Relaxed structures from a DFT study of CH3CH(CH)CH3 adsorbed on Al/Ni-terminated NiAl(110)

They can include metastable forms and reference structures, such as a clean host or a free molecule. Learned potentials proposed many of the starting structures, and made any amorphous part.

A slab (Al32C4H8Ni32), relaxed in rev-vdW-DF2 with the first 32 atoms held:
76
Lattice="9.9787 0 0 -3.3262 9.408 0 0 0 25" pbc="T T F"
Ni 0 0 6
Al 2.495 0 6
Ni 4.989 0 6
Al 7.484 0 6
Al -0.832 2.352 6
Ni 1.663 2.352 6
Al 4.158 2.352 6
Ni 6.652 2.352 6
Ni -1.663 4.704 6
Al 0.832 4.704 6
Ni 3.326 4.704 6
Al 5.821 4.704 6
Al -2.495 7.056 6
Ni 0 7.056 6
Al 2.495 7.056 6
Ni 4.989 7.056 6
Al 0.832 1.176 8.037
Ni 3.326 1.176 8.037
Al 5.821 1.176 8.037
Ni 8.316 1.176 8.037
Ni 0 3.528 8.037
Al 2.495 3.528 8.037
Ni 4.989 3.528 8.037
Al 7.484 3.528 8.037
Al -0.832 5.88 8.037
Ni 1.663 5.88 8.037
Al 4.158 5.88 8.037
Ni 6.653 5.88 8.037
Ni -1.663 8.232 8.037
Al 0.832 8.232 8.037
Ni 3.326 8.232 8.037
Al 5.821 8.232 8.037
Ni 0.001 0.007 10.028
Al -0.828 2.359 10.039
Ni 1.677 2.363 10.048
Al 0.819 4.713 10.048
Ni 3.326 4.697 10.021
Ni 8.31 4.708 10.025
Ni 4.99 7.048 10.032
Ni -0.008 7.058 10.023
Al 2.49 7.055 10.037
Al 2.505 0.017 10.081
Ni 5.006 0.025 10.066
Al 4.159 2.345 10.06
Ni 6.64 2.327 10.059
Al 5.811 4.688 10.081
Al 7.48 7.06 10.056
Al 4.168 9.399 10.055
Ni 8.34 1.198 11.96
Ni -0.022 3.541 11.978
Ni 1.641 5.908 11.97
Ni 6.656 5.897 11.982
Ni -1.672 8.229 11.982
Ni 3.322 8.188 11.961
Ni 3.274 1.202 12.071
Ni 4.84 3.515 12.062
Al 7.471 3.545 12.116
Al 2.419 3.602 12.136
Al 4.15 5.875 12.15
Al 0.819 8.22 12.119
Al 5.913 1.105 12.213
Al 0.811 1.179 12.152
Al -0.846 5.889 12.168
Al 5.815 8.237 12.161
C 4.695 2.102 13.473
H 3.666 1.624 13.729
H 6.185 2.904 14.802
C 5.18 2.449 14.891
H 4.228 4.409 15.034
H 6.014 0.46 15.279
H 3.23 3.066 15.647
C 4.26 3.458 15.587
C 5.309 1.171 15.735
H 4.332 0.668 15.826
H 4.604 3.662 16.612
H 5.663 1.411 16.749

A slab (Al32C4H8Ni32), relaxed in rev-vdW-DF2 with the first 32 atoms held:
76
Lattice="9.9787 0 0 -3.3262 9.408 0 0 0 25" pbc="T T F"
Ni 0 0 6
Al 2.495 0 6
Ni 4.989 0 6
Al 7.484 0 6
Al -0.832 2.352 6
Ni 1.663 2.352 6
Al 4.158 2.352 6
Ni 6.652 2.352 6
Ni -1.663 4.704 6
Al 0.832 4.704 6
Ni 3.326 4.704 6
Al 5.821 4.704 6
Al -2.495 7.056 6
Ni 0 7.056 6
Al 2.495 7.056 6
Ni 4.989 7.056 6
Al 0.832 1.176 8.037
Ni 3.326 1.176 8.037
Al 5.821 1.176 8.037
Ni 8.316 1.176 8.037
Ni 0 3.528 8.037
Al 2.495 3.528 8.037
Ni 4.989 3.528 8.037
Al 7.484 3.528 8.037
Al -0.832 5.88 8.037
Ni 1.663 5.88 8.037
Al 4.158 5.88 8.037
Ni 6.653 5.88 8.037
Ni -1.663 8.232 8.037
Al 0.832 8.232 8.037
Ni 3.326 8.232 8.037
Al 5.821 8.232 8.037
Ni 0.008 0.002 10.032
Al -0.833 2.357 10.036
Ni 1.67 2.355 10.021
Al 0.819 4.713 10.048
Ni 3.32 4.687 10.048
Ni 8.311 4.711 10.023
Ni -0.006 7.06 10.025
Al 2.489 7.051 10.039
Ni 4.983 7.053 10.028
Al 2.506 0.014 10.081
Ni 5.009 0.02 10.059
Ni 6.634 2.328 10.067
Al 4.165 2.354 10.06
Al 5.809 4.688 10.082
Al 7.479 7.059 10.056
Al 4.17 9.402 10.055
Ni 8.356 1.194 11.961
Ni -0.034 3.539 11.97
Ni 1.643 5.896 11.978
Ni 6.652 5.89 11.982
Ni -1.678 8.223 11.982
Ni 3.314 8.201 11.959
Al 0.833 1.184 12.149
Ni 3.287 1.321 12.062
Al 7.491 3.544 12.119
Al 2.4 3.575 12.136
Ni 4.947 3.567 12.072
Al 0.811 8.238 12.115
Al 5.918 1.113 12.213
Al -0.845 5.891 12.168
Al 4.148 5.898 12.152
Al 5.814 8.236 12.161
C 4.572 1.925 13.474
H 4.68 3.053 13.732
H 4.31 0.248 14.796
C 4.405 1.347 14.89
H 2.24 1.592 15.035
H 6.558 1.216 15.277
C 3.148 1.876 15.588
C 5.654 1.645 15.735
H 3.176 2.978 15.653
H 5.805 2.733 15.829
H 3.071 1.479 16.612
H 5.545 1.228 16.748

A slab (Al32C4H8Ni32), relaxed in rev-vdW-DF2 with the first 32 atoms held:
76
Lattice="9.9787 0 0 -3.3262 9.408 0 0 0 25" pbc="T T F"
Ni 0 0 6
Al 2.495 0 6
Ni 4.989 0 6
Al 7.484 0 6
Al -0.832 2.352 6
Ni 1.663 2.352 6
Al 4.158 2.352 6
Ni 6.652 2.352 6
Ni -1.663 4.704 6
Al 0.832 4.704 6
Ni 3.326 4.704 6
Al 5.821 4.704 6
Al -2.495 7.056 6
Ni 0 7.056 6
Al 2.495 7.056 6
Ni 4.989 7.056 6
Al 0.832 1.176 8.037
Ni 3.326 1.176 8.037
Al 5.821 1.176 8.037
Ni 8.316 1.176 8.037
Ni 0 3.528 8.037
Al 2.495 3.528 8.037
Ni 4.989 3.528 8.037
Al 7.484 3.528 8.037
Al -0.832 5.88 8.037
Ni 1.663 5.88 8.037
Al 4.158 5.88 8.037
Ni 6.653 5.88 8.037
Ni -1.663 8.232 8.037
Al 0.832 8.232 8.037
Ni 3.326 8.232 8.037
Al 5.821 8.232 8.037
Al 7.485 0.006 10.042
Al 4.165 2.356 10.049
Ni 6.649 2.371 10.031
Ni -1.66 4.701 10.031
Al 0.827 4.7 10.049
Ni 3.327 4.709 10.028
Al 5.822 4.713 10.044
Ni 4.992 7.049 10.019
Al 7.471 7.042 10.033
Ni 6.644 9.401 10.02
Al 2.503 0.002 10.098
Ni 1.697 2.334 10.067
Al -0.826 2.351 10.055
Ni -0.008 7.076 10.069
Al 2.487 7.053 10.053
Ni 1.67 9.392 10.066
Ni -1.755 8.173 11.946
Ni 3.351 8.23 11.927
Ni 8.285 1.189 11.979
Ni 3.333 1.268 12.049
Ni -0.018 3.535 11.982
Ni 4.996 3.585 11.96
Ni 1.64 5.87 11.973
Ni 6.634 5.883 11.981
Al 0.796 1.173 12.128
Al 5.801 1.211 12.135
Al 2.472 3.564 12.143
Al 7.474 3.541 12.177
Al -0.854 5.875 12.178
Al 4.14 5.897 12.162
Al 5.792 8.239 12.171
Al 0.805 8.19 12.257
C 4.256 0.327 13.579
H 5.34 0.378 13.903
H 2.409 0.366 14.674
C 3.487 0.458 14.9
H 3.417 2.643 14.935
H 0.316 7.737 15.39
C 3.732 1.809 15.581
H 4.805 1.944 15.798
C 0.543 8.714 15.843
H 1.621 8.739 16.069
H 3.182 1.875 16.532
H -0.007 8.791 16.794

A slab (Al32C4H8Ni32), relaxed in rev-vdW-DF2 with the first 32 atoms held:
76
Lattice="9.9787 0 0 -3.3262 9.408 0 0 0 25" pbc="T T F"
Ni 0 0 6
Al 2.495 0 6
Ni 4.989 0 6
Al 7.484 0 6
Al -0.832 2.352 6
Ni 1.663 2.352 6
Al 4.158 2.352 6
Ni 6.652 2.352 6
Ni -1.663 4.704 6
Al 0.832 4.704 6
Ni 3.326 4.704 6
Al 5.821 4.704 6
Al -2.495 7.056 6
Ni 0 7.056 6
Al 2.495 7.056 6
Ni 4.989 7.056 6
Al 0.832 1.176 8.037
Ni 3.326 1.176 8.037
Al 5.821 1.176 8.037
Ni 8.316 1.176 8.037
Ni 0 3.528 8.037
Al 2.495 3.528 8.037
Ni 4.989 3.528 8.037
Al 7.484 3.528 8.037
Al -0.832 5.88 8.037
Ni 1.663 5.88 8.037
Al 4.158 5.88 8.037
Ni 6.653 5.88 8.037
Ni -1.663 8.232 8.037
Al 0.832 8.232 8.037
Ni 3.326 8.232 8.037
Al 5.821 8.232 8.037
Ni 4.995 0.003 10.028
Al 7.489 0.006 10.04
Al -0.82 2.343 10.049
Ni 1.667 2.345 10.024
Ni 6.658 2.369 10.049
Al 0.832 4.699 10.036
Ni 8.309 4.702 10.022
Ni -0.008 7.054 10.033
Ni -3.32 9.404 10.025
Al 4.17 2.368 10.082
Ni 3.343 4.728 10.065
Al 5.813 4.703 10.061
Ni 4.97 7.036 10.059
Al 7.472 7.042 10.081
Al 2.482 7.063 10.054
Al -0.827 9.406 10.056
Ni 3.326 1.166 11.982
Ni 8.335 1.16 11.978
Ni 0.034 3.517 11.971
Ni 1.622 5.862 11.961
Ni -1.649 8.241 11.982
Ni 3.338 8.262 11.959
Al 2.488 3.512 12.119
Ni 5.029 3.489 12.072
Al 7.58 3.482 12.136
Ni 6.691 5.737 12.064
Al 5.841 8.225 12.116
Al 0.844 1.165 12.168
Al 5.83 1.158 12.152
Al -0.834 5.872 12.15
Al 4.06 5.941 12.209
Al 0.838 8.228 12.161
C 5.405 5.129 13.473
H 5.312 4 13.731
H 5.62 6.812 14.797
C 5.549 5.711 14.889
H 7.718 5.514 15.047
H 3.391 5.791 15.263
C 6.814 5.21 15.595
H 6.811 4.108 15.661
C 4.303 5.383 15.727
H 4.176 4.292 15.822
H 6.876 5.609 16.619
H 4.395 5.804 16.74

A slab (Al32C4H8Ni32), relaxed in rev-vdW-DF2 with the first 32 atoms held:
76
Lattice="9.9787 0 0 -3.3262 9.408 0 0 0 25" pbc="T T F"
Ni 0 0 6
Al 2.495 0 6
Ni 4.989 0 6
Al 7.484 0 6
Al -0.832 2.352 6
Ni 1.663 2.352 6
Al 4.158 2.352 6
Ni 6.652 2.352 6
Ni -1.663 4.704 6
Al 0.832 4.704 6
Ni 3.326 4.704 6
Al 5.821 4.704 6
Al -2.495 7.056 6
Ni 0 7.056 6
Al 2.495 7.056 6
Ni 4.989 7.056 6
Al 0.832 1.176 8.037
Ni 3.326 1.176 8.037
Al 5.821 1.176 8.037
Ni 8.316 1.176 8.037
Ni 0 3.528 8.037
Al 2.495 3.528 8.037
Ni 4.989 3.528 8.037
Al 7.484 3.528 8.037
Al -0.832 5.88 8.037
Ni 1.663 5.88 8.037
Al 4.158 5.88 8.037
Ni 6.653 5.88 8.037
Ni -1.663 8.232 8.037
Al 0.832 8.232 8.037
Ni 3.326 8.232 8.037
Al 5.821 8.232 8.037
Ni 0.004 0.002 10.028
Al 7.485 0.007 10.05
Al -0.824 2.356 10.044
Ni 1.656 2.352 10.02
Al 4.163 2.355 10.042
Ni 6.672 2.354 10.031
Al 0.822 4.687 10.033
Ni 3.323 4.693 10.02
Ni 8.312 4.706 10.031
Al 7.482 7.05 10.049
Ni 4.972 0.001 10.065
Al 5.818 4.708 10.055
Ni 0.022 7.055 10.068
Al 2.494 7.065 10.098
Ni 4.962 7.081 10.066
Al -0.832 9.4 10.054
Ni 3.318 1.199 11.927
Ni 1.639 5.773 11.945
Ni 8.366 1.2 11.961
Ni 0.009 3.511 11.982
Ni 5.012 3.502 11.979
Ni 6.666 5.865 11.982
Ni -1.666 8.206 11.973
Ni 3.412 8.266 12.049
Al 5.859 1.165 12.136
Al 4.168 5.844 12.128
Al 5.862 8.222 12.144
Al 0.853 1.164 12.162
Al 2.511 3.503 12.172
Al 7.499 3.522 12.178
Al -0.829 5.857 12.178
Al 0.8 8.195 12.254
C 2.215 8.811 13.581
H 5.246 0.444 13.915
H 2.835 7.059 14.656
C 2.579 8.107 14.895
H 4.672 8.736 14.946
H 0.509 7.57 15.37
C 3.779 8.759 15.589
H 6.891 0.407 15.823
C 1.361 8.09 15.833
H 1.04 9.118 16.07
H 4.014 8.242 16.532
H 1.606 7.582 16.778
